Relaxed structures from a DFT study of amorphous RuAl; melt-quenched

They can include metastable forms, forms that only their symmetry keeps from distorting, and reference structures, such as a clean host or a free molecule. Many lattices were held, and may come from another functional. Learned potentials proposed many of the starting structures, and made any amorphous part.

A cell of the glass (70 Al and 70 Ru atoms), relaxed in PBEsol with its volume free:
140
Lattice="12.5429 0 0 0 12.5429 0 0 0 12.5429" pbc="T T T"
Ru 11.628 1.292 0.075
Al 9.176 1.217 0.297
Al 4.402 9.67 0.41
Al 5.584 12.065 0.379
Al 1.651 1.363 0.476
Ru 0.53 7.846 0.557
Al 1.749 9.966 0.647
Ru 6.499 5.433 0.944
Ru 10.075 8.225 1.137
Ru 10.476 11.383 1.111
Ru 6.736 1.663 1.182
Al 4.885 3.336 1.157
Al 1.434 5.451 1.166
Ru 6.854 9.686 1.162
Al 5.495 7.551 1.441
Ru 3.077 7.663 1.361
Al 9.057 5.732 1.509
Ru 3.863 1.082 1.607
Ru 0.067 3.144 1.638
Ru 11.532 5.646 1.73
Al 7.985 11.827 1.792
Ru 0.843 12.044 1.874
Ru 9.47 3.129 2.003
Al 12.106 9.665 2.16
Ru 3.744 5.23 2.261
Al 3.398 11.222 2.268
Al 10.792 0.944 2.382
Al 2.519 3.019 2.538
Al 6.948 3.702 2.77
Al 7.841 7.926 2.798
Ru 4.668 9.146 3.144
Ru 1.87 9.24 3.052
Al 9.768 9.844 3.094
Ru 5.735 12.133 3.123
Al 0.385 7.175 3.274
Al 8.032 1.409 3.387
Al 0.546 1.538 3.599
Al 5.541 6.232 3.649
Al 4.952 2.057 3.678
Al 11.198 4.005 3.661
Ru 1.168 4.786 3.728
Ru 8.011 5.655 3.685
Al 10.258 7.043 3.651
Al 6.977 10.129 3.785
Ru 2.904 7.083 3.902
Ru 11.633 11.621 3.861
Ru 2.917 0.408 4.019
Ru 8.919 11.86 4.194
Ru 1.419 11.1 4.433
Ru 10.633 1.677 4.683
Ru 11.738 8.995 4.712
Ru 8.723 3.475 4.802
Al 3.615 4.794 4.813
Ru 2.535 2.594 5.128
Al 4.182 10.865 5.078
Ru 8.795 9.059 5.235
Ru 6.691 2.279 5.435
Ru 11.725 5.756 5.449
Ru 6.787 7.302 5.545
Al 4.443 8.078 5.457
Al 6.701 12.239 5.51
Ru 6.205 4.712 5.566
Al 1.885 8.897 5.657
Ru 0.537 0.708 5.934
Ru 4.522 0.838 5.943
Al 0.542 3.6 6.046
Al 8.772 5.719 6.048
Al 1.614 6.214 6.007
Al 10.612 11.981 6.01
Ru 6.232 9.737 6.177
Ru 10.515 3.762 6.334
Al 10.497 7.543 6.432
Al 8.858 1.167 6.556
Ru 0.096 10.709 6.55
Al 4.518 3.154 6.656
Ru 2.487 11.689 6.879
Ru 4.422 6.125 7
Ru 8.336 11.119 6.991
Ru 11.445 1.649 7.264
Ru 0.175 8.102 7.322
Ru 10.376 9.749 7.299
Al 7.826 3.537 7.366
Al 2.356 1.661 7.508
Ru 3.964 9.352 7.522
Al 8.111 8.216 7.57
Ru 2.536 4.293 7.712
Ru 6.957 5.878 7.829
Al 4.99 11.773 7.779
Ru 6.753 1.227 7.953
Al 12.09 5.777 7.987
Ru 1.73 9.762 8.339
Al 2.404 7.224 8.378
Ru 10.377 12.191 8.518
Ru 6.452 9.828 8.638
Al 0.461 12.474 8.592
Al 0.439 3.256 8.8
Al 10.169 3.329 8.795
Ru 4.361 1.767 8.897
Al 5.501 4.041 8.872
Al 5.377 7.573 8.91
Al 9.103 5.77 9.105
Ru 10.485 7.808 9.104
Al 11.791 10.079 9.319
Al 7.626 11.927 9.261
Ru 9.118 10.002 9.581
Al 2.898 12.039 9.568
Ru 7.88 3.611 9.815
Ru 3.82 5.805 9.886
Ru 11.49 1.547 9.962
Al 3.06 3.46 10.037
Ru 7.815 7.817 10.009
Al 9.042 1.356 10.066
Ru 0.251 7.61 10.074
Ru 11.445 4.902 10.177
Al 4.053 9.737 10.164
Ru 5.337 12.006 10.255
Ru 1.661 1.424 10.427
Al 1.38 5.469 10.373
Al 6.566 5.708 10.7
Ru 1.411 9.881 10.686
Al 6.606 1.538 10.779
Ru 10.607 11.825 10.991
Al 6.617 9.911 11.15
Ru 5.349 3.592 11.32
Al 2.603 7.71 11.369
Al 4.011 1.447 11.539
Al 0.378 3.305 11.55
Ru 5.232 7.798 11.532
Ru 8.992 5.67 11.632
Al 0.493 11.981 11.7
Ru 7.932 11.978 11.786
Al 11.249 6.709 11.892
Al 11.655 9.545 11.949
Al 9.072 9.834 12.137
Ru 3.094 11.736 12.175
Al 7.766 3.575 12.365
Al 10.555 3.772 12.357
Al 4.141 5.654 12.386
Ru 2.653 3.565 12.513
Al 7.71 7.57 12.52

A cell of the glass (70 Al and 70 Ru atoms), relaxed in PBEsol with its volume free:
140
Lattice="12.5186 0 0 0 12.5186 0 0 0 12.5186" pbc="T T T"
Ru 7.793 2.317 0.13
Ru 1.472 3.338 0.106
Al 0.343 5.646 0.052
Ru 5.384 1.124 0.165
Al 3.359 5.405 0.244
Al 10.32 6.876 0.243
Ru 8.085 12.156 0.159
Al 0.616 11.553 0.34
Al 4.283 11.458 0.532
Ru 2.45 0.949 0.634
Al 0.498 8.262 0.559
Ru 6.229 9.691 0.631
Ru 10.478 4.103 0.728
Al 9.977 1.47 0.835
Al 2.84 9.364 0.815
Ru 5.975 5.39 1.072
Ru 3.906 3.208 1.279
Ru 3.903 7.377 1.687
Ru 10.912 11.83 1.691
Al 12.211 2.701 1.913
Ru 8.892 8.262 1.894
Al 6.414 11.988 2.019
Ru 8.742 5.779 2.111
Al 6.411 7.69 2.095
Al 8.737 10.733 2.101
Ru 1.476 4.849 2.226
Ru 11.744 6.775 2.192
Ru 6.197 2.517 2.362
Al 8.566 3.271 2.417
Ru 0.709 10.081 2.364
Al 4.199 0.973 2.451
Ru 2.853 11.464 2.547
Ru 8.496 0.783 2.72
Al 1.597 7.375 2.721
Al 10.936 9.321 2.66
Al 4.763 9.704 2.66
Ru 0.642 0.281 2.814
Al 2.065 2.568 2.826
Al 3.81 5.251 2.986
Al 10.862 4.547 3.176
Al 6.47 4.882 3.452
Al 10.817 0.976 3.643
Ru 6.991 9.943 3.699
Ru 2.788 9.055 3.952
Ru 5.223 7.065 4.138
Al 4.504 2.814 4.235
Al 7.874 7.612 4.242
Al 6.555 1.051 4.279
Al 10.471 7.065 4.284
Ru 12.503 2.988 4.397
Al 0.384 5.707 4.351
Ru 11.523 11.104 4.413
Ru 8.677 5.056 4.519
Al 8.924 11.635 4.512
Ru 2.651 1.023 4.569
Ru 0.062 8.609 4.63
Al 4.237 11.572 4.631
Ru 1.465 11.04 4.706
Ru 2.479 4.205 4.917
Ru 9.587 9.276 4.963
Al 9.531 2.728 5.124
Al 2.693 6.784 5.192
Al 4.952 9.11 5.29
Al 0.242 0.68 5.414
Ru 6.647 3.332 5.466
Al 4.657 5.169 5.725
Ru 10.888 4.868 5.8
Al 6.56 11.261 5.932
Ru 8.176 0.863 6.08
Al 6.984 6.132 6.102
Ru 5.18 0.743 6.321
Ru 7.089 8.778 6.449
Ru 10.588 12.477 6.414
Al 1.777 2.476 6.514
Al 2.235 9.188 6.496
Ru 9.341 6.869 6.566
Al 12.11 7.175 6.621
Ru 0.609 4.823 6.726
Al 2.761 12.473 6.77
Ru 11.501 2.503 6.934
Al 4.371 2.948 6.856
Ru 11.011 9.465 7.046
Ru 0.405 10.909 7.001
Ru 8.677 4.142 7.109
Ru 4.339 7.349 7.087
Al 8.818 10.782 7.093
Ru 4.37 10.458 7.194
Al 6.762 2.374 7.781
Ru 3.028 4.669 7.917
Ru 6.075 4.924 7.945
Al 1.975 6.866 7.93
Ru 0.535 0.59 8.003
Al 9.403 1.888 8.22
Ru 7.382 0.018 8.368
Al 10.877 4.455 8.427
Al 8.706 8.646 8.434
Al 6.309 7.43 8.548
Al 6.444 10.133 8.575
Al 4.829 12.388 8.639
Ru 3.11 1.781 8.729
Al 0.767 3.159 8.688
Ru 10.728 7.178 8.69
Ru 0.706 8.851 8.676
Ru 10.419 12.021 8.775
Al 2.283 11.208 8.946
Al 8.504 5.735 9.03
Al 3.481 8.778 9.003
Ru 0.425 5.614 9.37
Al 4.757 3.674 9.517
Al 4.179 6.277 9.559
Al 10.98 9.714 9.701
Ru 11.438 1.529 9.795
Ru 7.565 3.435 9.907
Ru 8.592 10.791 10.011
Ru 5.736 1.507 10.196
Ru 0.129 11.6 10.308
Al 8.29 0.858 10.51
Al 1.452 1.243 10.549
Al 2.302 4.519 10.467
Ru 6.476 5.851 10.599
Ru 6.77 8.746 10.639
Ru 10.421 5.453 10.73
Al 12.164 7.586 10.73
Ru 9.391 7.982 10.745
Al 1.53 9.692 10.926
Ru 3.591 12.435 10.875
Al 9.764 2.984 11.002
Al 12.192 3.674 10.991
Al 6.23 11.499 11.036
Ru 4.173 9.857 11.105
Ru 3.554 2.472 11.372
Ru 2.391 7.4 11.38
Al 10.482 11.94 11.578
Al 5.745 3.616 11.949
Ru 4.977 7.462 11.919
Al 8.229 4.729 12.212
Ru 12.239 1.34 12.324
Al 8.581 9.75 12.263
Al 7.588 7.216 12.435
Ru 11.118 9.55 12.391

A cell of the glass (70 Al and 70 Ru atoms), relaxed in PBEsol with its volume free:
140
Lattice="12.5227 0 0 0 12.5227 0 0 0 12.5227" pbc="T T T"
Ru 8.847 9.995 0.07
Ru 12.32 12.344 0.187
Al 12.146 3.331 0.266
Ru 5.926 5.655 0.302
Ru 2.011 3.932 0.427
Ru 3.76 10.009 0.438
Ru 0.831 9.964 0.507
Ru 8.666 5.731 0.602
Al 3.32 1.569 0.65
Al 3.606 5.699 0.826
Al 2.364 7.937 0.792
Al 9.794 12.134 0.786
Al 0.465 5.821 0.953
Al 6.4 9.466 0.964
Ru 7.903 1.698 1.333
Ru 10.717 1.778 1.513
Ru 10.813 6.618 1.629
Al 11.019 9.809 1.607
Ru 5.416 0.312 1.686
Ru 5.131 3.1 1.739
Ru 1.035 1.536 1.789
Ru 8.891 8.351 1.861
Al 2.045 11.66 1.973
Al 10.204 4.179 2.129
Al 7.353 4.215 2.198
Al 6.896 7.01 2.154
Ru 4.537 7.801 2.255
Al 0.338 8.089 2.302
Ru 0.161 3.951 2.726
Ru 2.109 6.222 2.701
Al 4.698 10.536 2.696
Ru 11.83 11.985 2.674
Al 2.783 3.644 2.753
Al 7.316 11.751 2.764
Al 4.779 5.391 3.027
Ru 2.384 9.353 3.023
Ru 3.445 1.022 3.184
Al 9.548 0.529 3.316
Ru 8.864 5.941 3.367
Ru 6.786 9.353 3.487
Ru 9.426 10.608 3.468
Al 6.35 1.907 3.634
Ru 10.875 8.286 3.69
Al 11.697 1.801 3.823
Ru 8.774 2.837 3.815
Al 11.698 5.957 3.918
Ru 1.099 0.048 4.324
Al 0.118 10.178 4.391
Ru 1.604 2.411 4.485
Ru 6.425 4.523 4.537
Al 3.381 7.459 4.488
Al 8.641 8.159 4.553
Al 3.14 11.321 4.593
Ru 5.503 12.174 4.568
Al 6.09 7.134 4.724
Ru 4.167 2.815 4.877
Ru 0.755 7.67 4.883
Ru 1.901 5.207 5.007
Ru 10.1 4.436 5.139
Ru 8.093 0.704 5.307
Al 12.398 3.824 5.316
Al 7.822 10.732 5.343
Al 5.218 9.839 5.412
Ru 11.029 12.29 5.458
Al 10.353 9.89 5.747
Al 4.245 5.244 5.833
Ru 2.406 9.32 5.782
Ru 8.169 6.066 5.95
Al 2.94 0.864 6.137
Al 7.816 3.457 6.241
Al 10.074 2.107 6.28
Al 5.771 1.354 6.406
Ru 10.583 7.502 6.355
Ru 7.182 8.567 6.547
Al 0.169 1.283 6.561
Ru 1.134 11.323 6.728
Al 2.163 3.45 6.796
Al 12.464 6.015 6.813
Ru 4.533 8.045 6.906
Ru 2.252 7.02 7.076
Al 0.171 8.823 7.146
Ru 4.136 11.385 7.123
Ru 5.466 3.677 7.325
Ru 6.758 11.699 7.28
Al 6.148 6.237 7.376
Al 9.23 12.319 7.431
Al 9.866 5.066 7.526
Ru 11.816 3.643 7.637
Ru 9.013 9.877 7.877
Al 11.445 11.106 7.95
Ru 7.777 1.742 8.018
Al 8.836 7.314 8.183
Al 2.623 9.534 8.243
Al 3.88 2.133 8.376
Al 3.767 5.036 8.506
Al 5.721 9.806 8.462
Ru 10.863 1.348 8.6
Ru 7.639 4.776 8.603
Ru 1.337 1.898 8.691
Ru 1.285 4.912 8.686
Al 2.424 12.178 8.761
Ru 11.031 8.583 9.2
Al 5.456 0.069 9.316
Al 1.07 7.425 9.303
Ru 11.322 6.114 9.421
Al 4.092 7.635 9.361
Ru 6.698 7.741 9.383
Al 9.366 3.16 9.483
Al 6.255 2.821 9.635
Ru 7.681 11.473 9.65
Ru 0.642 10.104 9.73
Al 0.05 0.042 9.927
Al 12.117 3.257 10.091
Ru 3.855 10.594 10.096
Ru 10.165 11.543 10.057
Al 8.734 9.214 10.238
Al 5.905 5.602 10.308
Al 2.393 3.436 10.393
Ru 3.49 1.135 10.589
Al 8.69 5.698 10.568
Ru 8.19 1.194 10.735
Ru 3.437 5.731 10.873
Ru 2.456 8.675 11.021
Ru 6.287 10.062 10.999
Al 0.935 5.534 11.054
Al 10.699 1.24 11.28
Al 11.275 10.015 11.512
Al 2.053 11.579 11.53
Ru 1.106 1.626 11.634
Ru 10.944 5.354 11.732
Ru 12.5 7.782 11.717
Al 4.522 3.68 11.835
Ru 5.87 1.605 11.887
Ru 7.369 7.625 11.863
Al 4.787 7.855 11.932
Al 9.995 7.702 12.015
Al 4.74 11.941 11.978
Ru 9.604 3.276 12.149
Al 7.215 3.607 12.16
Al 7.322 12.051 12.44
